Relaxed structures: I41md NbP(001) on P-421c Pd4S(001)

5 cells of NbP(001) on 2 of Pd4S(001), with [120] along [110]; the film is strained by −2.6% and −2.6% in the plane and +2.5% along its normal. The learned potential PET-MAD placed the film on the substrate, for up to three pairs of terminations. DFT then relaxed up to 6 Å on each side of the interface, with the rest of the substrate held and the rest of the film rigid, and the same atoms of each slab alone.

The interface (25 Nb, 25 P, 40 Pd and 10 S atoms), relaxed in r2SCAN+rVV10:
100
Lattice="5.1356 5.1356 0 -5.1356 5.1356 0 0 0 40.96" pbc="T T F"
S -2.555 2.565 6.806
S -2.555 7.701 6.806
Pd -3.708 4.378 7.622
Pd 1.427 4.378 7.622
Pd -1.41 5.886 7.631
Pd 3.725 5.886 7.631
Pd 1.153 1.764 8.464
Pd -1.133 3.361 8.47
Pd 1.153 6.899 8.464
Pd -1.133 8.497 8.47
S 0.001 0.001 9.507
S 0.001 5.137 9.507
Pd -3.3 3.902 10.334
Pd 1.836 3.902 10.334
Pd -1.837 6.362 10.34
Pd 3.299 6.362 10.34
Pd 0.748 1.368 11.354
Pd -0.749 3.766 11.357
Pd 0.748 6.503 11.354
Pd -0.749 8.902 11.357
S -2.568 2.568 12.225
S 2.568 2.568 12.225
Pd -3.76 4.378 13.107
Pd 1.376 4.378 13.107
Pd -1.376 5.893 13.107
Pd 3.76 5.893 13.107
Pd 1.192 1.81 14.143
Pd -1.192 3.325 14.143
Pd 1.192 6.946 14.143
Pd -1.192 8.461 14.143
S -5.073 5.118 14.974
S -0.026 5.159 14.995
Pd 1.827 3.99 15.891
Pd 3.327 6.3 15.871
Pd -3.275 3.911 15.95
Pd -1.828 6.307 15.955
Pd 0.692 1.32 16.921
Pd -0.673 3.816 16.902
Pd -0.665 8.991 16.856
Pd 0.687 6.425 17.013
S 2.612 2.66 17.598
S 2.659 7.573 17.653
Pd -3.547 4.069 18.955
Pd 1.642 4.113 19.272
Pd -0.99 5.211 19.321
Pd 4.113 5.306 19.333
Pd -0.65 2.653 19.386
Pd -3.389 6.51 19.41
Pd -0.898 7.867 19.367
Pd 1.498 6.698 19.655
Nb -1.744 3.478 21.543
Nb 0.355 9.581 21.47
Nb 1.37 2.467 21.604
Nb 2.45 5.445 21.63
Nb -0.651 6.497 21.601
P -0.653 1.399 22.572
P 0.332 4.468 22.624
P -2.766 5.515 22.562
P 1.399 7.545 22.581
P -1.655 8.536 22.596
Nb -0.16 2.92 24.522
Nb -3.235 3.956 24.504
Nb 3.953 4.985 24.509
Nb 0.874 6.011 24.523
Nb -2.208 7.027 24.512
P 1.9 3.95 25.518
P -1.183 4.98 25.521
P -4.265 6.004 25.52
P 2.926 7.035 25.523
P -0.154 8.068 25.518
Nb -0.669 1.384 27.444
Nb 0.358 4.465 27.444
Nb -2.724 5.492 27.444
Nb 1.385 7.546 27.444
Nb -1.696 8.574 27.444
P 1.386 2.411 28.436
P -1.695 3.438 28.436
P 2.413 5.493 28.436
P -0.668 6.52 28.436
P 0.359 9.601 28.436
Nb 1.902 3.951 30.344
Nb -1.18 4.979 30.344
Nb -4.261 6.006 30.344
Nb 2.929 7.033 30.344
Nb -0.153 8.06 30.344
P -0.153 2.924 31.353
P -3.235 3.951 31.353
P 3.955 4.978 31.353
P 0.874 6.005 31.353
P -2.208 7.033 31.353
Nb 1.39 2.406 33.299
Nb -1.691 3.433 33.299
Nb 2.417 5.487 33.299
Nb -0.664 6.514 33.299
Nb 0.363 9.596 33.299
P -0.666 1.38 34.254
P 0.361 4.461 34.254
P -2.72 5.488 34.254
P 1.388 7.543 34.254
P -1.693 8.57 34.254

The strained slab of I41md NbP(001) alone (25 Nb and 25 P atoms), relaxed in r2SCAN+rVV10:
50
Lattice="5.1356 5.1356 0 -5.1356 5.1356 0 0 0 25.6" pbc="T T F"
Nb 1.429 2.412 6.472
Nb -1.653 3.44 6.472
Nb 2.456 5.494 6.472
Nb -0.626 6.522 6.472
Nb 0.402 9.602 6.472
P -0.625 1.386 7.381
P 0.402 4.467 7.381
P -2.68 5.494 7.382
P 1.429 7.548 7.382
P -1.652 8.576 7.382
Nb -0.112 2.927 9.304
Nb -3.193 3.954 9.304
Nb 3.997 4.981 9.304
Nb 0.915 6.008 9.304
Nb -2.166 7.035 9.304
P 1.942 3.954 10.313
P -1.139 4.981 10.313
P -4.22 6.008 10.313
P 2.97 7.035 10.313
P -0.112 8.062 10.313
Nb -0.625 1.386 12.227
Nb 0.402 4.467 12.227
Nb -2.68 5.494 12.227
Nb 1.429 7.549 12.227
Nb -1.653 8.576 12.227
P 1.43 2.414 13.219
P -1.651 3.441 13.219
P 2.457 5.495 13.219
P -0.624 6.522 13.219
P 0.403 9.603 13.219
Nb 1.946 3.954 15.127
Nb -1.136 4.981 15.127
Nb -4.217 6.008 15.127
Nb 2.973 7.035 15.127
Nb -0.109 8.062 15.127
P -0.11 2.926 16.136
P -3.191 3.953 16.136
P 3.999 4.981 16.136
P 0.918 6.008 16.136
P -2.164 7.035 16.136
Nb 1.434 2.408 18.083
Nb -1.647 3.435 18.083
Nb 2.461 5.49 18.083
Nb -0.62 6.517 18.083
Nb 0.407 9.598 18.083
P -0.622 1.382 19.037
P 0.405 4.463 19.037
P -2.677 5.491 19.037
P 1.432 7.545 19.037
P -1.649 8.572 19.037

The interface (25 Nb, 25 P, 40 Pd and 10 S atoms), relaxed in r2SCAN+rVV10:
100
Lattice="5.1356 5.1356 0 -5.1356 5.1356 0 0 0 40.32" pbc="T T F"
Pd 1.194 1.847 6.611
Pd -1.167 3.285 6.623
Pd 1.194 6.983 6.611
Pd -1.167 8.421 6.623
S -5.121 5.135 7.231
S 0.015 5.135 7.231
Pd -1.754 6.26 8.15
Pd 3.381 6.26 8.15
Pd -3.365 3.993 8.162
Pd 1.77 3.993 8.162
Pd 0.793 1.371 9.255
Pd -0.778 3.753 9.266
Pd 0.793 6.507 9.255
Pd -0.778 8.888 9.266
S -2.567 2.567 10.13
S -2.567 7.703 10.13
Pd -3.752 4.374 10.998
Pd 1.383 4.374 10.998
Pd -1.373 5.902 10.996
Pd 3.763 5.902 10.996
Pd 1.192 1.81 12.029
Pd -1.192 3.325 12.029
Pd 1.192 6.946 12.029
Pd -1.192 8.461 12.029
S 0 0 12.911
S 0 5.136 12.911
Pd -3.325 3.944 13.793
Pd 1.81 3.944 13.793
Pd -1.811 6.328 13.793
Pd 3.325 6.328 13.793
Pd 0.746 6.556 14.715
Pd 0.734 1.411 14.886
Pd -0.79 3.814 14.853
Pd -0.759 8.933 14.925
S 2.562 2.584 15.66
S -2.431 2.45 15.772
Pd 1.429 4.455 16.388
Pd -3.647 4.411 16.53
Pd -1.368 6.092 16.674
Pd 3.898 5.875 16.776
Pd 1.102 6.934 17.325
Pd -1.13 3.499 17.653
Pd 1.419 2.153 17.768
S -4.674 4.696 18.562
Pd 2.181 4.804 18.913
Pd -0.992 8.033 18.906
Pd -2.394 5.572 19.326
Pd -0.694 1.403 19.391
S -0.07 4.636 19.377
Pd 1.943 7.769 19.578
Nb 1.761 2.634 20.993
Nb -4.467 4.61 21.083
Nb -0.285 6.604 21.093
Nb -1.25 3.592 21.236
Nb 2.794 5.677 21.275
P -0.228 1.549 22.141
P -2.4 5.671 22.07
P 1.719 7.718 22.147
P -1.332 8.689 22.093
P 0.765 4.624 22.216
Nb -2.863 4.121 24.031
Nb 4.335 5.13 24.039
Nb -1.834 7.18 24.027
Nb 0.23 3.074 24.078
Nb 1.252 6.168 24.085
P -1.828 2.057 25.06
P 2.29 4.105 25.068
P -0.808 5.134 25.062
P -3.882 6.154 25.062
P 0.216 8.227 25.058
Nb -0.29 1.538 26.985
Nb 0.737 4.619 26.985
Nb -2.344 5.646 26.985
Nb 1.764 7.7 26.985
Nb -1.317 8.727 26.985
P 1.765 2.565 27.977
P -1.316 3.592 27.977
P -4.397 4.62 27.977
P 2.792 5.647 27.977
P -0.289 6.674 27.977
Nb -1.828 2.051 29.885
Nb 2.281 4.105 29.885
Nb -0.8 5.133 29.885
Nb -3.882 6.16 29.885
Nb 0.227 8.214 29.885
P 0.226 3.078 30.894
P -2.856 4.105 30.894
P 4.334 5.132 30.894
P 1.253 6.159 30.894
P -1.828 7.186 30.894
Nb 1.769 2.56 32.841
Nb -1.312 3.587 32.841
Nb -4.393 4.614 32.841
Nb 2.796 5.641 32.841
Nb -0.285 6.668 32.841
P -0.287 1.534 33.795
P 0.74 4.615 33.795
P -2.341 5.642 33.795
P 1.767 7.697 33.795
P -1.314 8.724 33.795

The interface (25 Nb, 25 P, 40 Pd and 10 S atoms), relaxed in r2SCAN+rVV10:
100
Lattice="5.1356 5.1356 0 -5.1356 5.1356 0 0 0 40.32" pbc="T T F"
Pd -3.709 4.351 6.656
Pd 1.426 4.351 6.656
Pd -1.427 5.913 6.658
Pd 3.708 5.913 6.658
Pd 1.223 1.835 7.513
Pd -1.226 3.294 7.512
Pd 1.223 6.971 7.513
Pd -1.226 8.429 7.512
S 0 5.132 8.293
S 0 10.268 8.293
Pd -3.314 3.913 9.315
Pd 1.822 3.913 9.315
Pd -1.819 6.353 9.315
Pd 3.316 6.353 9.315
Pd 0.754 1.359 10.325
Pd -0.753 3.774 10.327
Pd 0.754 6.495 10.325
Pd -0.753 8.91 10.327
S -2.567 2.567 11.2
S -2.567 7.702 11.2
Pd -3.76 4.378 12.072
Pd 1.376 4.378 12.072
Pd -1.376 5.893 12.072
Pd 3.76 5.893 12.072
Pd 1.192 1.81 13.107
Pd -1.192 3.325 13.107
Pd 1.192 6.946 13.107
Pd -1.192 8.461 13.107
S 0 0 13.989
S 0 5.136 13.989
Pd -3.332 3.938 14.84
Pd 1.825 3.94 14.82
Pd -1.827 6.332 14.825
Pd 3.33 6.33 14.844
Pd -0.728 3.808 15.943
Pd 0.725 6.476 15.94
Pd 0.722 1.357 15.959
Pd -0.727 8.93 15.964
S -2.558 2.559 16.635
S -2.564 7.703 16.622
Pd 1.482 4.338 17.645
Pd -3.696 4.332 17.681
Pd -1.466 5.951 17.665
Pd 3.719 5.951 17.723
Pd 1.244 1.984 18.848
Pd -1.299 3.262 18.808
Pd 1.324 7.039 18.81
Pd -1.222 8.312 18.852
S 0.021 5.145 19.241
S -5.101 5.136 19.265
Nb -2.545 2.575 21.057
Nb 0.56 3.594 21.073
Nb 3.619 4.626 21.128
Nb -3.572 5.663 21.129
Nb -0.515 6.691 21.074
P -0.497 1.561 22.113
P -1.508 4.63 22.1
P 1.554 5.655 22.1
P -2.544 7.713 22.083
P 0.544 8.726 22.112
Nb -1.001 3.092 24.028
Nb 2.079 4.116 24.029
Nb -5.111 5.144 24.02
Nb -2.029 6.172 24.029
Nb 1.049 7.194 24.028
P 1.053 2.061 25.034
P -3.056 4.116 25.035
P 0.025 5.143 25.034
P 3.105 6.172 25.035
P -1.004 8.226 25.034
Nb -0.489 1.548 26.96
Nb -1.516 4.63 26.96
Nb 1.565 5.657 26.96
Nb -2.543 7.711 26.96
Nb 0.538 8.738 26.96
P -2.544 2.576 27.951
P 0.537 3.603 27.951
P 3.618 4.63 27.951
P -3.571 5.657 27.951
P -0.49 6.685 27.951
Nb 1.049 2.062 29.86
Nb -3.06 4.116 29.86
Nb 0.022 5.143 29.86
Nb 3.103 6.17 29.86
Nb -1.006 8.225 29.86
P -1.005 3.089 30.869
P 2.077 4.116 30.869
P -5.113 5.143 30.869
P -2.032 6.17 30.869
P 1.05 7.197 30.869
Nb -2.548 2.571 32.815
Nb 0.533 3.598 32.815
Nb 3.614 4.625 32.815
Nb -3.575 5.652 32.815
Nb -0.494 6.679 32.815
P -0.492 1.545 33.77
P -1.519 4.626 33.77
P 1.562 5.653 33.77
P -2.546 7.707 33.77
P 0.535 8.735 33.77
